Relaxed structures from a DFT study of one Y atom on free-standing monolayer 1H-WS2 with two neighbouring empty S columns

They can include metastable forms and reference structures, such as a clean host or a free molecule. Learned potentials proposed many of the starting structures, and made any amorphous part.

A slab (S50W27Y, net moment 1 μB), relaxed in r2SCAN+rVV10:
78
Lattice="14.2655 8.2362 0 -14.2655 8.2362 0 0 0 17" pbc="T T F"
S -2.323 4.101 6.601
S 0.769 4.083 6.598
S -3.975 6.862 6.635
S -0.778 6.892 6.617
S 2.411 6.851 6.64
S -2.37 9.618 6.624
S 0.832 9.612 6.632
S 10.496 9.613 6.646
S -3.938 12.352 6.628
S -0.729 12.378 6.605
S 2.345 12.414 6.645
S -2.221 15.109 6.559
S 2.169 1.273 6.66
S -5.53 4.094 6.665
S 3.953 4.067 6.665
S -10.455 6.892 6.691
S -7.184 6.861 6.669
S 5.595 6.862 6.666
S 8.814 6.886 6.661
S -8.793 9.599 6.68
S -5.574 9.605 6.654
S 4.002 9.62 6.659
S 7.216 9.617 6.676
S -7.124 12.351 6.661
S 5.533 12.367 6.679
W -2.121 2.319 8.147
W 0.558 2.305 8.144
W -0.489 15.689 8.067
W 3.867 2.253 8.233
W -7.132 5.029 8.227
W -3.936 5.027 8.193
W 2.372 5.01 8.198
W 5.554 5.021 8.22
W -0.773 5.051 8.172
W -12.119 7.74 8.245
W -8.789 7.778 8.236
W -5.565 7.771 8.211
W -2.373 7.787 8.186
W 0.815 7.779 8.189
W 3.992 7.777 8.213
W 7.207 7.78 8.222
W 10.48 7.783 8.181
W -7.161 10.518 8.222
W -3.954 10.526 8.196
W -0.764 10.523 8.183
W 2.392 10.54 8.206
W 5.588 10.525 8.228
W 8.835 10.508 8.225
W -5.5 13.274 8.205
W -2.314 13.263 8.169
W 3.909 13.296 8.232
W 0.752 13.363 8.183
S -2.308 4.087 9.729
S 0.746 4.067 9.739
S -0.781 6.877 9.746
S -2.359 9.615 9.75
S -0.735 12.379 9.746
S -2.101 15.112 9.728
S 2.113 1.306 9.816
S -5.503 4.108 9.767
S 3.939 4.095 9.769
S 2.389 6.848 9.76
S -10.445 6.886 9.791
S -7.162 6.864 9.781
S -3.952 6.858 9.756
S 5.59 6.863 9.772
S 8.847 6.883 9.75
S -8.779 9.607 9.781
S -5.551 9.608 9.764
S 0.814 9.607 9.752
S 3.984 9.616 9.774
S 7.219 9.61 9.779
S 10.586 9.599 9.766
S -7.11 12.36 9.771
S -3.913 12.359 9.752
S 2.316 12.406 9.77
S 5.536 12.364 9.782
Y -0.561 0.764 10.441

A slab (S50W27Y, net moment 1 μB), relaxed in r2SCAN+rVV10:
78
Lattice="14.2655 8.2362 0 -14.2655 8.2362 0 0 0 17" pbc="T T F"
S -8.709 9.62 6.448
S 0.721 4.029 6.518
S -5.54 4.132 6.533
S 3.959 4.135 6.473
S -2.336 4.164 6.493
S 7.182 4.16 6.534
S -10.427 6.87 6.491
S -7.152 6.882 6.519
S -3.953 6.888 6.541
S 5.594 6.887 6.543
S -5.515 9.643 6.532
S 7.17 9.625 6.545
S 10.429 9.604 6.541
S 5.513 12.378 6.548
S 2.157 1.313 6.582
S 2.382 6.836 6.552
S -0.775 6.886 6.555
S 8.861 6.912 6.583
S -2.349 9.635 6.563
S 0.815 9.618 6.573
S 3.965 9.619 6.555
S -3.873 12.417 6.574
S -0.745 12.405 6.585
S 2.328 12.413 6.559
S -2.03 15.235 6.658
W 0.394 2.212 8.048
W -2.234 2.376 8.018
W -8.776 7.817 8.046
W -10.308 10.51 7.959
W -0.776 5.042 8.108
W 2.364 4.965 8.082
W 5.554 5.035 8.074
W -7.145 5.057 8.086
W -3.959 5.053 8.096
W -12.032 7.725 8.062
W -5.555 7.802 8.087
W -2.368 7.793 8.119
W 0.812 7.772 8.122
W 3.982 7.772 8.106
W 7.2 7.797 8.109
W 10.477 7.82 8.143
W -7.136 10.538 8.065
W -0.765 10.531 8.139
W 2.388 10.547 8.125
W 5.557 10.537 8.106
W -3.935 10.555 8.118
W 8.757 10.551 8.095
W -5.483 13.3 8.116
W 3.906 13.319 8.108
W -2.294 13.323 8.171
W 0.761 13.348 8.153
W -0.378 15.667 8.323
S 0.75 3.946 9.633
S 3.938 4.022 9.594
S -5.553 4.148 9.647
S 7.144 4.13 9.635
S -7.184 6.905 9.625
S -10.419 6.968 9.632
S -8.794 9.627 9.587
S -5.564 9.633 9.646
S 5.527 12.391 9.649
S -2.34 4.1 9.657
S 2.397 6.803 9.656
S -3.977 6.88 9.662
S -0.776 6.868 9.682
S 5.585 6.855 9.652
S 8.818 6.902 9.669
S -2.367 9.62 9.689
S 0.826 9.603 9.688
S 3.981 9.61 9.672
S 7.167 9.631 9.658
S 10.398 9.672 9.654
S -3.925 12.379 9.692
S -0.728 12.377 9.721
S 2.347 12.426 9.698
S -13.249 8.82 9.841
S -2.153 15.144 9.866
Y -1.369 1.238 10.552

A slab (S50W27Y, net moment 1 μB), relaxed in r2SCAN+rVV10:
78
Lattice="14.2655 8.2362 0 -14.2655 8.2362 0 0 0 17" pbc="T T F"
S 0.744 4.087 6.514
S -2.341 4.154 6.543
S 2.139 1.273 6.579
S -5.537 4.148 6.615
S 3.939 4.087 6.567
S 7.145 4.161 6.599
S -7.146 6.893 6.606
S -3.946 6.912 6.597
S -0.77 6.922 6.599
S 2.39 6.868 6.616
S 5.562 6.893 6.616
S 8.779 6.918 6.605
S -8.772 9.637 6.564
S -5.538 9.661 6.601
S -2.339 9.681 6.624
S 0.829 9.669 6.646
S 7.173 9.659 6.631
S 10.428 9.656 6.569
S -3.894 12.424 6.623
S -2.213 15.183 6.601
S -10.437 6.888 6.663
S 3.978 9.66 6.654
S 5.521 12.407 6.667
S -0.691 12.484 6.679
S 2.357 12.476 6.708
W 0.495 2.276 8.019
W 3.851 2.233 8.083
W -2.169 2.36 8.066
W 2.349 4.976 8.135
W -3.934 5.069 8.149
W -0.77 5.05 8.132
W 10.413 7.848 8.131
W -7.158 10.56 8.145
W -0.589 16.028 8.133
W 5.534 5.034 8.152
W -7.121 5.075 8.186
W 8.753 5.081 8.161
W -11.938 7.846 8.245
W -8.755 7.823 8.152
W -5.543 7.822 8.157
W -2.358 7.823 8.167
W 0.812 7.804 8.178
W 3.975 7.792 8.185
W 7.174 7.812 8.171
W -3.943 10.581 8.173
W -0.755 10.586 8.206
W 2.395 10.577 8.228
W 5.579 10.562 8.211
W 8.798 10.56 8.17
W -2.3 13.35 8.198
W 3.948 13.338 8.26
W 0.828 13.413 8.299
S 0.752 3.933 9.678
S 3.9 4.027 9.672
S -2.307 4.102 9.687
S 7.135 4.15 9.708
S -5.504 4.154 9.723
S 2.381 6.816 9.717
S -7.139 6.927 9.718
S -3.949 6.898 9.717
S -0.773 6.874 9.722
S 5.569 6.863 9.724
S 8.798 6.924 9.703
S 12.023 7.004 9.717
S -8.813 9.65 9.677
S 7.206 9.638 9.739
S -5.563 9.658 9.712
S -2.365 9.652 9.738
S 10.515 9.671 9.702
S -3.931 12.417 9.732
S -10.317 7.014 9.79
S 0.812 9.626 9.761
S 3.991 9.621 9.763
S -0.75 12.413 9.792
S 2.383 12.403 9.828
S 5.58 12.401 9.778
S 0.834 15.265 9.904
Y -0.81 0.99 10.486

A slab (S50W27Y, net moment 1 μB), relaxed in r2SCAN+rVV10:
78
Lattice="14.2655 8.2362 0 -14.2655 8.2362 0 0 0 17" pbc="T T F"
S 2.16 1.293 6.577
S 0.726 4.071 6.644
S 3.947 4.152 6.613
S -8.694 9.622 6.583
S -5.519 4.147 6.716
S -2.323 4.073 6.724
S 7.175 4.173 6.687
S -10.364 6.856 6.663
S -7.102 6.88 6.678
S -3.914 6.888 6.723
S 2.37 6.877 6.72
S 5.565 6.9 6.708
S 8.802 6.925 6.724
S -5.494 9.663 6.701
S 7.163 9.651 6.724
S 10.44 9.656 6.708
S 5.528 12.391 6.743
S -0.775 6.872 6.75
S 12.164 7.027 6.786
S -2.322 9.672 6.759
S 0.811 9.663 6.773
S 3.959 9.659 6.752
S -3.854 12.453 6.758
S -0.699 12.505 6.815
S 2.333 12.473 6.807
W 0.544 2.178 8.112
W 3.905 2.254 8.066
W 2.351 4.974 8.216
W 5.543 5.034 8.23
W -11.999 7.769 8.16
W -8.734 7.821 8.183
W -7.138 10.557 8.217
W -2.214 2.25 8.265
W -3.931 5.044 8.281
W -0.766 4.996 8.289
W -7.12 5.069 8.269
W 8.764 5.089 8.273
W -5.527 7.816 8.255
W -2.349 7.808 8.306
W 0.807 7.792 8.306
W 3.969 7.788 8.282
W 7.17 7.811 8.272
W 10.415 7.858 8.287
W -3.926 10.589 8.294
W -0.753 10.595 8.34
W 2.388 10.58 8.335
W 5.568 10.559 8.3
W 8.774 10.559 8.275
W 3.952 13.342 8.317
W 13.549 8.019 8.409
W -2.276 13.392 8.355
W 0.825 13.436 8.412
S 3.905 3.999 9.736
S -8.819 9.64 9.718
S 0.808 3.861 9.787
S -2.325 4.054 9.837
S 7.136 4.14 9.791
S -5.529 4.151 9.832
S 2.388 6.801 9.82
S -7.153 6.929 9.788
S -3.955 6.886 9.84
S 5.565 6.853 9.815
S 8.776 6.923 9.826
S -10.364 7.053 9.781
S 7.181 9.637 9.839
S -5.562 9.657 9.808
S 10.42 9.67 9.831
S -0.768 6.846 9.861
S 11.984 7.05 9.924
S 0.814 9.628 9.884
S 3.987 9.62 9.862
S -2.362 9.653 9.869
S -3.926 12.431 9.858
S -0.741 12.439 9.928
S 2.388 12.428 9.917
S 5.567 12.41 9.855
S 0.817 15.353 9.976
Y 2.21 1.326 10.423

A slab (S50W27Y, net moment 1 μB), relaxed in r2SCAN+rVV10:
78
Lattice="14.2655 8.2362 0 -14.2655 8.2362 0 0 0 17" pbc="T T F"
S 3.959 4.186 6.498
S -8.689 9.567 6.509
S 2.158 1.298 6.603
S 0.749 4.048 6.606
S -2.314 4.068 6.644
S -0.779 6.845 6.64
S -10.438 6.891 6.634
S -7.148 6.857 6.623
S -3.942 6.851 6.634
S 2.383 6.874 6.603
S 5.599 6.913 6.589
S 8.834 6.923 6.617
S -5.523 9.61 6.597
S -2.344 9.609 6.616
S 0.824 9.621 6.627
S 3.985 9.65 6.629
S 10.48 9.639 6.641
S 7.192 9.653 6.632
S -7.084 12.381 6.563
S -3.9 12.384 6.59
S -0.723 12.408 6.593
S 2.349 12.435 6.636
S -2.132 15.21 6.632
S -5.522 4.125 6.651
S 5.515 12.398 6.661
W 3.959 2.302 7.971
W 0.542 2.209 8.14
W 2.384 5.007 8.121
W 5.581 5.048 8.105
W -8.77 7.808 8.141
W -7.139 10.542 8.12
W -5.489 13.297 8.142
W -2.151 2.279 8.185
W -7.135 5.049 8.201
W -3.93 5.027 8.205
W -0.756 5.011 8.214
W -12.124 7.785 8.156
W -5.548 7.785 8.176
W -2.36 7.781 8.195
W 0.81 7.778 8.184
W 3.988 7.79 8.163
W 7.2 7.806 8.166
W 10.453 7.816 8.191
W -3.936 10.544 8.158
W -0.762 10.543 8.175
W 5.572 10.549 8.2
W 8.799 10.533 8.197
W 2.386 10.558 8.192
W -2.306 13.308 8.16
W 3.9 13.332 8.219
W 0.744 13.387 8.173
W -0.503 15.748 8.286
S 3.975 4.084 9.631
S 0.838 3.96 9.748
S 7.16 4.14 9.676
S 2.404 6.831 9.712
S -7.171 6.902 9.728
S 5.592 6.863 9.698
S 8.808 6.889 9.714
S -10.465 7.016 9.738
S -8.813 9.643 9.653
S -5.557 9.64 9.705
S -2.36 9.634 9.735
S 0.812 9.618 9.742
S 3.979 9.618 9.744
S 7.192 9.62 9.745
S 10.486 9.631 9.737
S -3.92 12.38 9.709
S -0.745 12.411 9.736
S -5.526 4.121 9.756
S -2.31 4.052 9.758
S -3.958 6.871 9.753
S -0.767 6.863 9.759
S 2.307 12.438 9.753
S 5.525 12.393 9.759
S -2.203 15.11 9.79
S 0.682 0.444 9.97
Y 2.729 1.82 10.502

A slab (S50W27Y, net moment 1 μB), relaxed in r2SCAN+rVV10:
78
Lattice="14.2655 8.2362 0 -14.2655 8.2362 0 0 0 17" pbc="T T F"
S 0.843 0.552 6.614
S 4 4.226 6.56
S 5.626 6.928 6.637
S 8.839 6.926 6.648
S -8.653 9.583 6.572
S -7.05 12.391 6.623
S -3.86 12.385 6.645
S -2.194 15.157 6.62
S 0.774 3.927 6.727
S -5.515 4.163 6.69
S -2.318 4.159 6.686
S -0.75 6.842 6.703
S 2.396 6.83 6.684
S -10.479 6.936 6.671
S -7.164 6.897 6.693
S -3.934 6.896 6.684
S -5.487 9.63 6.654
S -2.308 9.62 6.673
S 0.845 9.603 6.685
S 4.007 9.625 6.669
S 7.207 9.67 6.661
S 10.469 9.68 6.67
S -0.674 12.406 6.656
S 2.403 12.392 6.665
S 5.548 12.401 6.688
W 4.166 2.442 8.093
W 2.432 4.96 8.214
W -7.126 5.063 8.244
W 5.623 5.084 8.168
W -8.8 7.847 8.209
W -5.535 7.817 8.232
W 0.831 7.772 8.249
W 4.014 7.782 8.218
W 7.225 7.829 8.202
W 10.457 7.842 8.201
W -7.093 10.545 8.183
W -0.725 10.547 8.235
W 2.426 10.531 8.24
W 5.591 10.549 8.234
W -3.899 10.556 8.216
W 8.8 10.562 8.232
W -5.455 13.31 8.187
W -2.26 13.314 8.203
W 0.897 13.331 8.235
W -0.508 15.816 8.203
W 0.239 2.18 8.285
W -2.231 2.414 8.26
W -0.744 5.022 8.284
W -3.94 5.082 8.256
W -12.186 7.455 8.257
W -2.338 7.796 8.253
W 3.948 13.32 8.255
S 8.836 6.912 9.739
S -7.055 12.397 9.737
S -5.526 4.148 9.801
S 4.059 4.175 9.763
S 2.427 6.82 9.773
S -7.177 6.922 9.768
S -3.953 6.912 9.813
S -0.748 6.876 9.823
S 5.639 6.895 9.754
S -10.448 6.959 9.843
S -2.326 9.647 9.796
S 0.843 9.614 9.8
S 4.015 9.606 9.793
S 7.208 9.639 9.783
S 10.455 9.643 9.792
S -8.74 9.658 9.766
S -5.516 9.659 9.77
S -3.876 12.402 9.754
S -0.694 12.422 9.793
S 2.39 12.389 9.824
S 5.557 12.386 9.802
S -2.226 15.147 9.766
S 0.825 3.95 9.879
S -2.343 4.146 9.851
S 0.664 0.391 9.969
Y 2.678 1.949 10.44

A slab (S50W27Y, net moment 1 μB), relaxed in r2SCAN+rVV10:
78
Lattice="14.2655 8.2362 0 -14.2655 8.2362 0 0 0 17" pbc="T T F"
Y -1.306 1.438 6.432
S -13.267 8.805 7.151
S 12.097 7.048 7.303
S 0.796 3.926 7.413
S -2.313 4.024 7.393
S 3.949 4.047 7.433
S -5.54 4.141 7.389
S 7.154 4.131 7.404
S -0.765 6.833 7.382
S 2.394 6.815 7.396
S -10.436 6.938 7.396
S -7.171 6.904 7.395
S -3.952 6.871 7.376
S 5.575 6.858 7.397
S 8.79 6.899 7.392
S -8.798 9.632 7.432
S -5.54 9.641 7.384
S -2.338 9.643 7.363
S 0.818 9.619 7.372
S 3.973 9.617 7.377
S 7.165 9.627 7.392
S 10.387 9.643 7.41
S -3.88 12.421 7.376
S 2.355 12.437 7.373
S 5.547 12.38 7.376
S -0.669 12.465 7.374
W -3.94 5.031 8.939
W -7.136 5.059 8.941
W -12.119 7.588 8.945
W -5.542 7.801 8.937
W -2.353 7.792 8.924
W 0.812 7.773 8.933
W 3.978 7.778 8.944
W 7.179 7.794 8.948
W 10.408 7.828 8.949
W 13.603 8.062 8.891
W 5.558 10.542 8.938
W -3.917 10.569 8.923
W -0.748 10.576 8.92
W 2.389 10.553 8.931
W -5.487 13.302 8.937
W 3.949 13.307 8.93
W -2.246 13.375 8.905
W 0.883 13.44 8.947
W 0.626 2.132 9.011
W -2.288 2.247 9.032
W -0.769 4.983 8.951
W 2.381 4.968 8.966
W 5.557 5.031 8.968
W -8.777 7.812 8.963
W -7.129 10.533 8.961
W 8.751 10.556 8.96
W 3.954 2.283 9.057
S 0.752 4.025 10.536
S -2.337 4.114 10.533
S -5.534 4.151 10.506
S 2.383 6.84 10.497
S -10.433 6.876 10.513
S -7.151 6.893 10.5
S -3.943 6.879 10.487
S -0.774 6.856 10.486
S 5.578 6.88 10.509
S 8.803 6.89 10.496
S 12.127 7.022 10.464
S -12.035 9.466 10.468
S -5.505 9.64 10.494
S -2.334 9.647 10.479
S 0.807 9.628 10.481
S 3.966 9.626 10.497
S 7.155 9.631 10.506
S 10.357 9.601 10.548
S -7.084 12.376 10.506
S -3.851 12.428 10.466
S 2.351 12.424 10.5
S 5.542 12.379 10.497
S -0.702 12.471 10.476
S 3.966 4.123 10.568
S -8.707 9.609 10.564

A slab (S50W27Y, net moment 1 μB), relaxed in r2SCAN+rVV10:
78
Lattice="14.2655 8.2362 0 -14.2655 8.2362 0 0 0 17" pbc="T T F"
S 0.715 0.473 6.83
S -5.257 9.498 6.844
S -5.53 4.135 6.935
S -2.356 4.103 6.896
S 3.918 4.221 6.939
S -3.855 6.815 6.92
S -0.724 6.819 6.938
S 2.388 6.946 6.904
S -10.473 7.003 6.949
S 5.569 7.078 6.857
S -8.455 9.526 6.89
S -2.244 9.598 6.932
S 0.84 9.645 6.935
S 10.347 9.607 6.913
S 3.972 9.712 6.928
S 7.158 9.685 6.933
S -0.729 12.42 6.923
S 2.366 12.443 6.907
S 5.53 12.436 6.941
S -2.292 15.126 6.922
S 0.782 3.881 6.988
S -7.089 6.869 6.966
S 8.754 6.863 6.963
S -7.215 12.292 7.008
S -3.923 12.365 6.95
W -0.05 2.059 8.5
Y 2.611 2.243 8.5
W -2.419 2.371 8.5
W -7.111 5.049 8.499
W -3.928 5.026 8.5
W -0.783 4.974 8.5
W 2.322 5.18 8.5
W 5.494 5.424 8.5
W -12.296 7.401 8.5
W -5.39 7.737 8.5
W -2.288 7.75 8.5
W -8.725 7.79 8.5
W 0.835 7.811 8.5
W 10.368 7.81 8.5
W 3.971 7.894 8.5
W 7.161 7.863 8.5
W -6.706 10.258 8.5
W -3.817 10.502 8.5
W -0.713 10.558 8.499
W 2.395 10.596 8.499
W 5.556 10.602 8.499
W 8.742 10.554 8.499
W -8.984 11.186 8.5
W -5.54 13.247 8.5
W -2.318 13.29 8.5
W 0.847 13.324 8.5
W 3.918 13.357 8.499
W -0.619 15.782 8.5
S 0.782 3.881 10.013
S -7.089 6.869 10.033
S 8.754 6.864 10.036
S -7.215 12.292 9.991
S -3.923 12.365 10.049
S -5.53 4.135 10.064
S -2.357 4.104 10.103
S 3.919 4.221 10.061
S -3.855 6.815 10.079
S -0.724 6.82 10.061
S 2.388 6.946 10.095
S -10.472 7.002 10.05
S 5.569 7.078 10.142
S -8.456 9.526 10.11
S -2.244 9.598 10.067
S 0.84 9.645 10.064
S 10.347 9.607 10.086
S 3.972 9.712 10.07
S 7.158 9.685 10.066
S -0.729 12.42 10.076
S 2.367 12.442 10.092
S 5.53 12.435 10.057
S -2.292 15.126 10.078
S 0.715 0.473 10.17
S -5.257 9.498 10.155
